Relaxed point defects in TlNa7Cl8 (Fm-3m)

Each is one defect in a periodic cell, named by the atoms that it adds and removes. Nearby atoms may have rearranged, and its site needn't be the most stable one. Unless it was free, the lattice is the bulk crystal's, which may come from another functional.

One Cl vacancy (Cl31Na28Tl4, charge +1), relaxed in r2SCAN+rVV10:
63
Lattice="0 11.4152 0 -11.4152 0 0 0 0 11.4152" pbc="T T T"
Na -2.806 2.864 0
Na -8.575 3.052 -0.001
Na -0.024 5.708 -0.001
Na -8.578 8.366 0
Cl -0.009 8.479 0
Na -2.806 8.553 0.001
Cl -5.779 0.001 2.624
Cl -0.01 5.709 2.675
Cl -8.592 2.792 2.79
Cl -2.892 2.845 2.842
Cl -8.592 8.625 2.788
Cl -2.892 8.571 2.843
Na -2.81 0 2.858
Cl -0.01 0 2.934
Na -5.729 2.856 2.855
Na -0.046 2.859 2.858
Na -8.583 5.706 2.862
Na -2.881 5.707 2.86
Na -5.731 8.559 2.855
Na -0.045 8.555 2.86
Na -8.579 0 3.046
Cl -5.758 5.707 3.008
Cl -8.742 0.002 5.704
Tl -5.701 0.001 5.705
Cl -2.698 0.001 5.704
Na -0.024 0 5.706
Cl -0.008 2.678 5.706
Na -8.577 2.872 5.707
Na -2.878 2.861 5.707
Cl -5.754 3.012 5.706
Cl -8.43 5.711 5.703
Na -5.737 5.709 5.707
Cl -3.058 5.708 5.707
Tl -0.052 5.708 5.707
Cl -5.757 8.406 5.707
Na -8.582 8.553 5.708
Na -2.88 8.555 5.707
Cl -0.01 8.74 5.706
Na -8.576 0 8.362
Cl -5.754 5.709 8.403
Na -2.805 0.001 8.547
Cl -0.008 0.001 8.475
Na -8.577 5.707 8.543
Cl -8.589 2.792 8.622
Cl -2.893 2.843 8.571
Na -5.727 2.856 8.559
Na -0.046 2.859 8.555
Na -2.878 5.708 8.554
Cl -8.591 8.625 8.623
Na -5.727 8.56 8.559
Cl -2.892 8.573 8.57
Na -0.046 8.557 8.555
Cl -0.009 5.708 8.737
Cl -5.779 -0.001 8.784
Tl -10.851 0.001 11.414
Na -5.284 0 11.411
Cl -2.548 0 11.412
Cl -5.779 2.627 11.414
Cl -0.007 2.938 11.414
Cl -8.742 5.709 11.414
Tl -5.701 5.707 11.413
Cl -2.698 5.71 11.413
Cl -5.779 8.788 11.412

One Cl vacancy (Cl31Na28Tl4, charge -1), relaxed in r2SCAN+rVV10:
63
Lattice="0 11.4152 0 -11.4152 0 0 0 0 11.4152" pbc="T T T"
Na -8.597 2.738 0.001
Na -2.796 2.748 -0.001
Cl -8.716 5.705 -0.001
Na 0 5.699 -0.001
Na -8.603 8.674 0.002
Na -2.807 8.684 -0.001
Tl -10.91 11.405 0.008
Cl -5.722 0 2.702
Na -2.802 0.001 2.731
Cl -0.016 5.708 2.706
Na -8.6 11.412 2.741
Na -0.005 2.823 2.823
Na -5.705 2.85 2.844
Na -8.567 5.708 2.837
Na -2.852 5.708 2.836
Na -5.707 8.566 2.846
Na 0.001 8.599 2.818
Cl -8.559 2.904 2.902
Cl -2.857 2.864 2.863
Cl -8.562 8.513 2.901
Cl -2.858 8.556 2.859
Cl -5.697 5.709 3.007
Cl -0.009 0.004 3.063
Na -11.413 0 5.721
Cl -8.715 0 5.713
Tl -5.718 0.001 5.701
Cl -2.704 0.001 5.707
Cl -0.012 2.708 5.71
Na -8.565 2.837 5.705
Na -2.851 2.84 5.706
Cl -5.694 3.012 5.704
Tl -11.41 5.71 5.707
Cl -8.397 5.709 5.704
Na -5.695 5.709 5.704
Cl -2.992 5.71 5.704
Cl -5.697 8.407 5.705
Na -8.567 8.578 5.706
Na -2.852 8.578 5.706
Cl -0.015 8.709 5.707
Cl -0.009 0.001 8.37
Cl -5.694 5.709 8.402
Cl -8.558 2.907 8.508
Cl -2.857 2.867 8.547
Cl -8.56 8.511 8.51
Cl -2.858 8.551 8.549
Na -5.708 2.846 8.564
Na -0.006 2.822 8.592
Na -8.566 5.709 8.578
Na -2.851 5.708 8.574
Na -5.708 8.571 8.566
Na -0.004 8.591 8.593
Na -8.598 0 8.677
Cl -5.701 0 8.697
Na -2.8 0.001 8.666
Cl -0.014 5.704 8.707
Na -5.945 0.003 11.404
Cl -3.188 0.008 11.405
Cl -5.701 2.713 11.412
Cl -0.006 3.048 11.413
Tl -5.718 5.711 11.412
Cl -2.706 5.706 11.413
Cl -0.014 8.356 11.412
Cl -5.719 8.708 11.412

One Na vacancy (Cl32Na27Tl4, charge -1), relaxed in r2SCAN+rVV10:
63
Lattice="0 11.4152 0 -11.4152 0 0 0 0 11.4152" pbc="T T T"
Na -8.615 2.858 0.042
Na -2.793 2.863 0.047
Tl -5.706 5.687 0.017
Na -8.573 8.566 0.001
Tl -11.408 0.108 0.106
Cl -11.411 5.872 2.656
Cl -5.7 11.383 2.691
Cl -8.424 2.853 2.849
Na -5.696 2.855 2.846
Na -8.617 5.656 2.837
Na -2.792 5.662 2.844
Na -11.405 8.566 2.85
Na -5.7 8.563 2.849
Na -8.611 0.047 2.855
Na -2.784 0.052 2.86
Cl -2.977 2.857 2.851
Cl -8.527 8.562 2.85
Cl -2.876 8.563 2.853
Cl -5.704 5.742 3.011
Cl -11.407 11.256 3.045
Tl -11.412 5.603 5.602
Tl -5.704 0.018 5.683
Na -8.615 2.841 5.652
Na -2.785 2.846 5.655
Cl -5.702 3.013 5.735
Cl -8.399 5.715 5.712
Na -5.704 5.71 5.706
Cl -3.013 5.719 5.717
Cl -5.706 8.422 5.722
Na -8.564 8.56 5.703
Na -2.844 8.562 5.708
Na -11.407 11.408 5.714
Cl -8.702 11.393 5.726
Cl -2.701 11.398 5.725
Cl -11.411 8.672 5.753
Cl -11.409 2.66 5.866
Cl -5.705 5.725 8.418
Cl -11.412 11.369 8.451
Na -8.571 0.004 8.565
Na -11.406 2.858 8.556
Cl -8.528 2.855 8.557
Na -5.702 2.855 8.555
Cl -2.877 2.854 8.558
Na -8.567 5.707 8.559
Na -2.843 5.709 8.561
Na -11.41 8.563 8.558
Cl -8.542 8.561 8.561
Na -5.704 8.561 8.557
Cl -2.867 8.563 8.559
Na -2.842 11.414 8.561
Cl -11.414 5.758 8.667
Cl -5.705 11.398 8.696
Cl -11.411 3.05 11.251
Na -5.701 0 11.408
Cl -5.703 2.696 11.376
Na -11.414 5.721 11.402
Cl -8.707 5.727 11.392
Cl -2.705 5.731 11.393
Cl -11.414 8.458 11.365
Na -2.842 8.562 11.413
Cl -5.705 8.703 11.394
Cl -8.399 11.405 11.401
Cl -3.007 11.405 11.403

One Tl vacancy (Cl32Na28Tl3, charge -1), relaxed in r2SCAN+rVV10:
63
Lattice="0 11.4152 0 -11.4152 0 0 0 0 11.4152" pbc="T T T"
Na -8.653 2.765 -0.001
Na -2.759 2.775 -0.001
Na -11.413 5.711 -0.001
Cl -2.684 5.711 0
Na -2.767 8.667 0
Na -8.641 0 2.748
Cl -5.704 0.002 2.681
Cl -11.413 5.71 2.686
Na -2.749 -0.001 2.758
Na -11.413 2.774 2.755
Na -5.709 2.846 2.841
Na -8.568 5.707 2.837
Na -2.842 5.707 2.845
Na -5.708 8.572 2.842
Na 0.001 8.661 2.761
Cl -11.407 0.007 2.925
Cl -8.544 2.871 2.867
Cl -2.867 2.871 2.868
Cl -8.544 8.547 2.867
Cl -2.869 8.548 2.869
Cl -5.706 5.709 3.023
Na -11.409 0.002 5.703
Cl -8.725 0 5.704
Tl -5.71 0.005 5.707
Cl -2.682 0.002 5.704
Cl -11.414 2.687 5.704
Na -8.571 2.841 5.708
Na -2.841 2.845 5.709
Cl -5.706 3.024 5.706
Cl -8.39 5.708 5.703
Na -5.706 5.708 5.705
Cl -3.024 5.709 5.708
Tl -0.002 5.713 5.705
Cl -5.708 8.391 5.707
Na -8.573 8.573 5.708
Na -2.845 8.573 5.708
Cl -0.001 8.73 5.706
Cl -5.708 5.708 8.389
Cl -0.003 0.007 8.483
Cl -8.546 2.871 8.543
Cl -2.87 2.87 8.544
Cl -8.547 8.546 8.543
Cl -2.871 8.548 8.544
Na -8.656 -0.001 8.636
Na -2.767 0 8.639
Na -5.708 2.841 8.571
Na 0.001 2.771 8.647
Na -8.576 5.707 8.569
Na -2.844 5.707 8.573
Na -5.708 8.575 8.57
Na 0.001 8.663 8.645
Cl -5.708 0 8.722
Cl -0.003 5.71 8.728
Cl -8.486 0.004 11.404
Na -5.706 0.002 11.406
Cl -2.926 0.008 11.409
Cl -5.707 2.687 11.413
Cl -11.414 2.93 11.411
Cl -8.727 5.708 11.413
Tl -5.713 5.714 11.412
Cl -0.002 8.491 11.412
Na -8.65 8.656 11.414
Cl -5.707 8.73 11.413

One interstitial Cl atom (Cl33Na28Tl4, charge +1), loosely relaxed in r2SCAN+rVV10:
65
Lattice="0 11.4152 0 -11.4152 0 0 0 0 11.4152" pbc="T T T"
Na -2.855 2.9 0.016
Cl -0.03 3.008 0.015
Cl -8.765 5.709 0.042
Tl -5.732 5.706 0.027
Cl -2.743 5.708 0.013
Na -0.046 5.705 0.016
Cl -0.029 8.405 0.017
Na -2.857 8.519 0.012
Na -8.573 2.771 0.075
Na -8.566 8.648 0.078
Cl -5.679 2.692 0.16
Cl -5.677 8.723 0.154
Na -5.59 11.413 0.462
Cl -8.612 11.402 0.723
Na -2.712 -0.001 2.741
Cl -0.041 5.709 2.711
Na -11.411 2.875 2.848
Na -2.844 5.708 2.841
Na -11.413 8.542 2.85
Cl -2.881 2.819 2.88
Na -5.731 3.002 2.888
Na -8.608 5.703 2.896
Na -5.728 8.414 2.884
Cl -2.881 8.596 2.878
Cl -0.054 -0.001 2.996
Cl -8.56 2.905 2.98
Cl -8.559 8.504 2.98
Cl -5.753 11.413 2.98
Cl -5.699 5.708 3.069
Na -8.761 0.001 3.214
Tl -5.36 -0.001 5.443
Na -11.344 0 5.646
Cl -2.69 0.001 5.553
Cl -11.404 2.67 5.714
Cl -5.673 2.833 5.671
Na -2.796 2.918 5.709
Tl -11.39 5.709 5.713
Na -5.706 5.706 5.737
Cl -3.028 5.707 5.729
Na -2.794 8.499 5.709
Cl -5.674 8.577 5.668
Cl -11.402 8.744 5.71
Na -8.563 2.911 5.756
Cl -8.364 5.706 5.757
Na -8.565 8.5 5.755
Cl -8.456 11.414 5.761
Cl -5.676 11.413 7.829
Cl -0.196 0.001 8.3
Na -9.002 11.413 8.328
Cl -5.761 5.702 8.402
Na -2.875 -0.001 8.572
Cl -2.959 2.822 8.559
Cl -8.674 2.891 8.563
Na -0.085 2.907 8.572
Na -8.658 5.707 8.616
Na -2.911 5.705 8.592
Cl -8.668 8.524 8.562
Na -0.079 8.506 8.57
Cl -2.957 8.589 8.555
Na -5.831 2.864 8.684
Cl -0.098 5.705 8.732
Na -5.826 8.539 8.667
Cl -6.988 0.009 9.865
Tl -11.408 0.002 11.357
Cl -3.049 0.001 11.396

One interstitial Cl atom (Cl33Na28Tl4, charge -1), relaxed in r2SCAN+rVV10:
65
Lattice="0 11.4152 0 -11.4152 0 0 0 0 11.4152" pbc="T T T"
Cl -2.942 0.023 0.03
Cl -5.666 2.65 0.009
Cl -8.764 5.748 0.012
Tl -5.724 5.691 0.009
Cl -2.732 5.8 0.001
Cl -11.388 8.472 0.032
Na -2.793 8.621 0.033
Cl -5.613 8.683 0.002
Tl -11.207 0.208 0.207
Cl -9.501 1.923 1.92
Cl -5.667 0.014 2.654
Cl -11.401 5.75 2.654
Na -5.501 2.85 2.845
Na -8.566 5.913 2.846
Cl -2.818 2.885 2.883
Na -2.785 5.782 2.858
Na -0.007 8.544 2.888
Cl -8.528 8.594 2.886
Na -5.632 8.63 2.859
Cl -2.827 8.586 2.894
Na -2.869 11.403 2.886
Na -0.13 2.963 2.962
Cl -5.454 5.964 2.952
Na -8.463 11.285 2.964
Cl -0.235 11.177 3.173
Cl -7.745 3.669 3.666
Na -5.811 5.605 5.607
Tl -5.721 0.01 5.693
Cl -11.403 2.655 5.749
Tl -11.408 5.695 5.694
Cl -3.028 5.726 5.731
Cl -5.688 8.389 5.731
Na -2.855 8.56 5.745
Cl -8.762 0.013 5.752
Cl -2.728 0.002 5.801
Na -2.785 2.86 5.78
Na -8.555 8.629 5.784
Cl -11.412 8.688 5.803
Na -0.038 11.379 5.786
Na -8.567 2.849 5.91
Cl -5.455 2.949 5.962
Cl -8.465 5.961 5.961
Cl -5.687 5.728 8.389
Cl -11.386 0.027 8.472
Na -0.01 2.873 8.543
Na -8.532 11.4 8.547
Na -2.795 0.022 8.621
Cl -8.532 2.884 8.59
Na -5.635 2.861 8.628
Cl -2.83 2.886 8.585
Na -2.854 5.74 8.561
Na -8.556 5.782 8.63
Na -11.388 8.622 8.623
Cl -8.527 8.584 8.588
Na -5.672 8.561 8.561
Cl -2.828 8.584 8.587
Cl -5.614 0 8.686
Cl 0 5.8 8.686
Cl -0.24 3.171 11.172
Cl -8.241 11.178 11.179
Na -8.458 2.95 11.275
Na -2.871 2.865 11.402
Na -0.041 5.785 11.379
Na -8.535 8.546 11.408
Na -5.626 11.37 11.379

One interstitial Na atom (Cl32Na29Tl4, charge +1), relaxed in r2SCAN+rVV10:
65
Lattice="0 11.4152 0 -11.4152 0 0 0 0 11.4152" pbc="T T T"
Na -5.676 0 0.001
Cl -2.998 0.008 0.014
Cl -0.012 2.995 0.005
Cl -8.735 5.677 0.004
Na -0.001 5.676 0.001
Cl -5.679 8.733 0.003
Na -1.429 1.43 1.427
Cl -11.408 5.764 2.683
Cl -5.768 11.407 2.685
Cl -8.576 8.574 2.829
Cl -8.528 2.856 2.859
Na -5.741 2.856 2.856
Cl -2.896 2.895 2.894
Na -2.857 5.733 2.855
Na -8.516 5.751 2.855
Na -5.751 8.515 2.854
Cl -2.86 8.52 2.859
Na -11.413 8.553 2.855
Na -8.56 11.405 2.855
Cl -0.015 0.008 2.997
Cl -5.7 5.696 3.011
Na -11.175 3.129 3.13
Na -3.135 11.169 3.132
Cl -8.735 0.001 5.679
Na 0 0 5.677
Na -2.857 2.855 5.734
Cl -5.699 3.012 5.696
Cl -8.404 5.701 5.7
Na -5.713 5.708 5.707
Cl -3.015 5.696 5.697
Tl 0 5.734 5.734
Cl -5.703 8.4 5.701
Na -2.854 8.512 5.749
Na -8.555 8.552 5.7
Cl -0.003 8.732 5.678
Tl -5.736 11.413 5.736
Cl -11.409 2.685 5.766
Na -8.517 2.854 5.752
Cl -2.687 11.406 5.765
Cl -11.392 11.391 8.348
Cl -5.701 5.701 8.401
Na -5.75 2.854 8.514
Cl -2.86 2.856 8.521
Na -2.854 5.749 8.512
Na -11.404 8.5 8.5
Na -8.501 11.402 8.501
Cl -8.574 2.83 8.574
Na -11.409 2.853 8.556
Na -8.556 5.699 8.554
Cl -8.566 8.563 8.566
Na -5.7 8.553 8.554
Cl -2.83 8.575 8.574
Na -2.856 11.409 8.557
Cl -5.68 0.002 8.734
Cl -0.004 5.678 8.733
Na -3.137 3.133 11.167
Tl -11.191 11.189 11.189
Cl -5.769 2.684 11.408
Na -8.56 2.854 11.407
Tl -5.736 5.735 11.412
Cl -2.686 5.765 11.405
Cl -11.394 8.343 11.393
Na -8.5 8.499 11.403
Na -2.856 8.555 11.411
Cl -8.347 11.391 11.391

One interstitial Tl atom (Cl32Na28Tl5, charge +3), relaxed in r2SCAN+rVV10:
65
Lattice="0 11.4152 0 -11.4152 0 0 0 0 11.4152" pbc="T T T"
Cl -2.704 5.689 0.007
Na -2.926 8.488 -0.001
Cl -5.726 8.715 0.007
Tl -5.72 5.695 0.097
Cl -8.983 2.433 2.402
Na -5.331 2.56 2.54
Na -8.854 6.09 2.54
Cl -0.052 5.709 2.607
Cl -0.073 11.343 2.615
Cl -5.704 11.362 2.602
Cl -2.769 2.824 2.823
Cl -8.59 8.644 2.825
Cl -2.832 8.583 2.826
Na -0.108 2.885 2.868
Na -2.789 5.755 2.902
Na -0.061 8.524 2.91
Na -5.661 8.625 2.901
Na -8.529 11.304 2.867
Na -2.889 11.354 2.911
Cl -5.501 5.913 3.149
Tl -7.341 4.073 4.169
Cl -2.708 0.004 5.694
Tl -5.719 0.113 5.696
Cl -0.068 2.603 5.702
Tl -11.299 5.696 5.697
Cl -2.83 5.757 5.745
Cl -5.656 8.584 5.745
Na -2.844 8.569 5.723
Cl -11.41 8.706 5.694
Cl -8.811 11.346 5.704
Na -0.066 11.348 5.681
Na -2.764 2.908 5.763
Na -8.506 8.651 5.763
Na -5.463 5.95 5.945
Cl -5.424 3.155 5.968
Cl -8.258 5.991 5.969
Na -8.914 2.5 6.11
Na -2.919 0 8.493
Na -0.06 2.909 8.542
Na 0.001 8.495 8.493
Na -8.506 11.353 8.543
Cl -8.584 2.83 8.642
Cl -2.818 2.827 8.598
Na -5.655 2.906 8.644
Na -2.84 5.716 8.567
Na -8.509 5.761 8.645
Cl -5.658 5.755 8.579
Cl -8.586 8.597 8.597
Na -5.697 8.572 8.567
Cl -2.823 8.592 8.597
Cl -5.72 0.005 8.717
Cl -11.41 5.694 8.712
Cl -0.01 11.403 8.746
Cl -0.07 2.618 11.344
Na -8.511 2.903 11.297
Cl -8.798 11.344 11.343
Cl -5.693 2.603 11.356
Na -2.877 2.911 11.357
Cl -8.807 5.722 11.356
Na -0.062 5.683 11.354
Na -8.505 8.537 11.357
Cl -0.014 8.749 11.402
Na -5.734 11.353 11.354
Cl -2.667 11.4 11.402
Tl -0.02 11.392 11.397

One interstitial Tl atom (Cl32Na28Tl5, charge +1), loosely relaxed in r2SCAN+rVV10:
65
Lattice="0 11.4152 0 -11.4152 0 0 0 0 11.4152" pbc="T T T"
Tl -5.713 5.711 0.021
Tl -1.52 1.523 1.523
Cl -11.413 5.753 2.637
Cl -5.756 11.411 2.639
Na -5.767 8.524 2.85
Cl -2.851 8.51 2.849
Cl -8.555 8.553 2.831
Cl -8.517 2.848 2.851
Na -5.814 2.906 2.907
Na -8.529 5.765 2.85
Na -2.91 5.808 2.908
Na -11.377 8.499 2.853
Na -8.502 11.376 2.854
Cl -5.767 5.76 3.032
Cl -11.229 11.224 3.057
Na -11.074 3.207 3.214
Cl -3.176 3.174 3.173
Na -3.205 11.07 3.201
Tl -5.711 0.021 5.71
Cl -8.427 5.701 5.7
Na -5.727 5.723 5.723
Tl -0.024 5.709 5.71
Cl -5.703 8.424 5.701
Na -8.551 8.549 5.704
Cl -11.411 8.681 5.701
Na -11.372 11.363 5.7
Cl -8.687 11.408 5.702
Cl 0.001 2.634 5.758
Na -8.527 2.849 5.766
Na -2.91 2.907 5.808
Cl -5.764 3.032 5.761
Cl -3.034 5.762 5.763
Na -2.851 8.525 5.765
Cl -2.64 11.41 5.751
Cl -5.701 5.701 8.424
Cl -11.377 11.374 8.353
Na -5.767 2.85 8.524
Cl -2.852 2.848 8.512
Na -11.378 2.853 8.5
Na -8.551 5.704 8.549
Na -2.851 5.765 8.526
Na -11.399 8.5 8.501
Na -5.704 8.55 8.55
Na -8.501 11.397 8.5
Na -2.854 11.376 8.5
Cl -8.554 2.831 8.553
Cl -8.56 8.559 8.56
Cl -2.832 8.554 8.553
Cl -11.412 5.701 8.683
Cl -5.702 11.409 8.685
Na -3.208 3.203 11.072
Cl -11.229 3.056 11.223
Tl -11.198 11.193 11.194
Cl -3.058 11.229 11.23
Cl -5.758 2.638 11.412
Na -8.503 2.853 11.377
Na -11.373 5.697 11.366
Cl -8.688 5.7 11.411
Cl -2.641 5.753 11.409
Cl -11.379 8.35 11.377
Na -8.501 8.5 11.399
Na -2.855 8.5 11.376
Cl -5.702 8.685 11.41
Cl -8.353 11.376 11.375
Na -5.7 11.368 11.369

Cl in place of one Na atom (Cl33Na27Tl4, charge +2, atomic moments summing to 1.7 μB), loosely relaxed in r2SCAN+rVV10:
64
Lattice="0 11.4152 0 -11.4152 0 0 0 0 11.4152" pbc="T T T"
Tl -11.411 0.003 -0.001
Na -5.696 -0.001 0.001
Cl -3.051 0.002 0.002
Na -11.413 5.714 0.002
Cl -11.412 8.361 0.002
Na -8.605 8.61 -0.001
Na -2.805 8.608 0.004
Cl -5.711 5.703 2.485
Cl -0.005 5.707 2.736
Cl -5.707 11.408 2.735
Cl -8.539 2.875 2.839
Cl -2.882 2.876 2.844
Cl -8.538 8.533 2.846
Cl -2.88 8.534 2.848
Na -5.709 2.822 2.913
Na -0.002 2.836 2.858
Na -8.592 5.706 2.913
Na -2.836 5.707 2.918
Na -5.708 8.577 2.924
Na -0.002 8.578 2.862
Na -8.578 11.412 2.859
Na -2.836 11.413 2.861
Cl -0.001 11.414 3.03
Cl -5.711 5.705 5.634
Na -11.409 0.001 5.708
Cl -2.765 0 5.707
Cl -5.71 2.714 5.706
Na -2.852 2.849 5.703
Cl 0 2.767 5.704
Na -8.563 2.851 5.699
Cl -8.701 5.705 5.707
Cl -2.721 5.71 5.713
Tl -0.004 5.708 5.709
Na -8.569 8.562 5.708
Na -2.85 8.566 5.714
Cl -0.001 8.649 5.709
Cl -5.706 8.695 5.715
Cl -8.646 11.414 5.705
Tl -5.706 11.412 5.708
Cl -11.414 0.002 8.386
Na -5.706 2.829 8.499
Na -8.589 5.709 8.5
Na -2.816 5.709 8.501
Na -5.707 8.6 8.502
Na -8.578 0.001 8.554
Na -2.834 0.002 8.555
Na 0.001 2.837 8.553
Cl -8.538 2.877 8.564
Cl -2.874 2.879 8.566
Cl -8.537 8.542 8.568
Cl -2.874 8.542 8.572
Na -11.414 8.581 8.557
Cl -5.705 0.006 8.682
Cl -11.41 5.709 8.682
Cl -5.706 5.711 8.886
Na -8.611 2.802 11.406
Na -2.805 2.81 11.412
Cl -5.707 2.988 11.402
Cl -0.002 3.062 11.413
Cl -8.426 5.708 11.402
Tl -5.708 5.706 11.384
Cl -2.989 5.708 11.409
Cl -5.707 8.426 11.411
Cl -8.35 11.412 11.414

Cl in place of one Na atom (Cl33Na27Tl4, charge +4), loosely relaxed in r2SCAN+rVV10:
64
Lattice="0 11.4152 0 -11.4152 0 0 0 0 11.4152" pbc="T T T"
Cl -8.826 5.664 0.042
Cl -2.588 5.66 0.047
Cl -5.708 8.756 0.016
Cl -5.708 2.677 0.084
Na 0.001 5.379 0.307
Cl 0 11.119 2.542
Cl -5.715 0.086 2.673
Na -5.695 2.85 2.847
Na -8.527 5.82 2.849
Na -2.892 5.821 2.845
Na 0 8.545 2.844
Cl -8.551 8.562 2.849
Na -5.704 8.557 2.843
Cl -0.016 2.844 2.852
Cl -9.137 2.851 2.85
Cl -2.32 2.85 2.853
Cl -2.861 8.561 2.853
Na -8.535 11.305 2.863
Na -2.896 11.303 2.864
Cl -5.707 5.616 3.019
Cl 0.001 5.984 3.155
Na -11.414 0.31 5.38
Cl -5.715 3.023 5.614
Cl -8.826 0.046 5.657
Cl -2.585 0.042 5.661
Cl -8.794 5.716 5.714
Na -5.711 5.705 5.698
Cl -2.623 5.716 5.714
Cl -5.7 8.362 5.676
Na -8.483 8.628 5.72
Na -2.918 8.632 5.729
Tl -5.705 11.383 5.73
Na -8.536 2.848 5.818
Na -2.9 2.842 5.82
Tl -11.405 5.754 5.755
Cl -11.41 8.382 5.752
Cl 0 3.158 5.987
Cl -5.707 5.681 8.356
Cl -11.412 5.759 8.383
Na -11.411 8.559 8.55
Na -8.491 11.393 8.487
Na -2.919 11.395 8.49
Na -11.413 2.844 8.551
Na -5.704 2.849 8.553
Cl -8.55 2.852 8.559
Cl -2.862 2.852 8.56
Na -8.493 5.731 8.627
Na -2.92 5.728 8.632
Cl -8.564 8.562 8.558
Na -5.703 8.555 8.552
Cl -2.845 8.561 8.559
Cl -11.412 11.359 8.737
Cl -5.704 0.02 8.751
Cl 0 2.54 11.123
Na -8.533 2.864 11.305
Na -2.885 2.864 11.302
Tl -5.705 5.732 11.38
Na -8.492 8.492 11.391
Na -2.92 8.491 11.393
Cl -11.412 8.735 11.355
Cl -8.79 11.403 11.401
Na -5.704 11.411 11.403
Cl -2.62 11.404 11.402
Tl -0.003 11.369 11.359

Cl in place of one Na atom (Cl33Na27Tl4, charge -2), relaxed in r2SCAN+rVV10:
64
Lattice="0 11.4152 0 -11.4152 0 0 0 0 11.4152" pbc="T T T"
Cl -8.355 0.001 -0.001
Na -5.674 0.043 0.041
Na -8.622 2.897 0.016
Na -8.562 8.62 0.02
Cl -3.005 0.06 0.057
Tl -5.636 5.695 0.052
Na -2.797 8.641 0.051
Tl -11.376 0.318 0.32
Na -2.396 2.926 0.402
Cl -0.603 2.292 2.291
Cl -11.406 5.743 2.526
Na -0.007 8.299 2.747
Cl -5.817 11.387 2.708
Na -5.995 2.84 2.842
Na -8.626 5.651 2.826
Cl -8.487 8.475 2.848
Na -8.623 0.015 2.898
Na -2.404 0.405 2.917
Cl -8.564 2.865 2.866
Na -2.857 5.689 2.861
Cl -2.889 8.503 2.867
Na -5.708 8.593 2.854
Cl -5.83 5.817 3.045
Cl -3.512 3.074 3.065
Cl -11.207 10.759 3.187
Tl -0.02 5.498 5.499
Tl -5.638 0.055 5.693
Cl -11.405 2.532 5.745
Na -8.627 2.83 5.651
Na -2.855 2.862 5.68
Cl -8.423 5.74 5.736
Na -5.732 5.714 5.713
Cl -5.703 8.428 5.746
Na -8.584 8.555 5.705
Na -2.813 8.562 5.709
Cl -2.626 11.394 5.731
Cl -5.827 3.046 5.814
Cl -3.043 5.758 5.755
Na -11.355 11.275 5.761
Cl -8.656 11.365 5.79
Cl -11.412 8.546 5.852
Na -0.001 2.748 8.304
Cl -5.701 5.748 8.425
Cl -8.485 2.851 8.473
Cl -2.887 2.868 8.501
Cl -11.412 5.852 8.544
Cl -11.4 11.355 8.476
Na -8.562 0.022 8.62
Na -2.797 0.054 8.639
Na -5.708 2.855 8.591
Na -8.581 5.706 8.551
Na -2.814 5.709 8.56
Cl -8.517 8.579 8.578
Na -5.704 8.578 8.572
Cl -2.882 8.598 8.594
Na -0.002 8.598 8.594
Cl -5.674 11.41 8.745
Cl -11.204 3.185 10.757
Na -11.353 5.763 11.27
Cl -5.818 2.708 11.385
Cl -2.622 5.736 11.39
Cl -8.653 5.79 11.364
Cl -11.401 8.477 11.352
Cl -5.671 8.746 11.407

Cl in place of one Na atom (Cl33Na27Tl4, charge +3, atomic moments summing to 0.8 μB), loosely relaxed in r2SCAN+rVV10:
64
Lattice="0 11.4152 0 -11.4152 0 0 0 0 11.4152" pbc="T T T"
Cl -8.601 0.017 0.016
Na -5.707 0.02 0.013
Cl -2.814 0.017 0.014
Tl 0 0.043 0.041
Cl -8.785 5.681 0.024
Cl -2.629 5.677 0.027
Cl -5.712 8.758 0.013
Cl -5.704 2.707 0.078
Na 0 5.601 0.089
Cl -5.71 0.081 2.704
Cl -9.132 2.847 2.842
Na -5.651 2.835 2.83
Cl -2.361 2.845 2.844
Cl -0.016 2.826 2.823
Na -8.549 5.791 2.793
Na -2.86 5.783 2.793
Na 0 8.531 2.788
Na -5.707 8.567 2.841
Cl -11.411 11.083 2.838
Cl -8.525 8.532 2.866
Cl -2.888 8.532 2.863
Na -8.578 11.302 2.852
Na -2.832 11.302 2.853
Cl -5.704 5.602 3.016
Cl -11.412 5.953 3.135
Na 0.001 0.09 5.601
Cl -5.711 3.018 5.599
Cl -8.784 0.031 5.674
Cl -2.629 0.023 5.68
Cl -8.756 5.7 5.699
Na -5.707 5.688 5.685
Cl -2.657 5.701 5.699
Tl 0 5.736 5.738
Cl -5.705 8.34 5.684
Na -8.497 8.627 5.711
Na -2.917 8.627 5.714
Tl -5.707 11.378 5.738
Na -8.551 2.796 5.788
Na -2.861 2.793 5.778
Cl 0 8.397 5.771
Cl -11.411 3.138 5.951
Cl -5.712 5.686 8.337
Cl -11.414 5.772 8.391
Na 0 2.79 8.531
Cl -8.525 2.865 8.532
Cl -2.889 2.866 8.527
Cl -8.56 8.553 8.546
Cl 0 11.396 8.515
Na -5.707 2.842 8.568
Na -8.498 5.717 8.627
Na -2.92 5.712 8.627
Cl -2.856 8.548 8.55
Na -5.708 8.573 8.57
Na 0 8.618 8.614
Na -8.519 11.41 8.556
Na -2.894 11.41 8.556
Cl -5.705 0.015 8.753
Cl -11.413 2.839 11.082
Na -8.578 2.853 11.301
Na -2.832 2.853 11.302
Tl -5.707 5.741 11.375
Cl 0.001 8.516 11.393
Na -8.521 8.559 11.408
Na -2.897 8.557 11.407
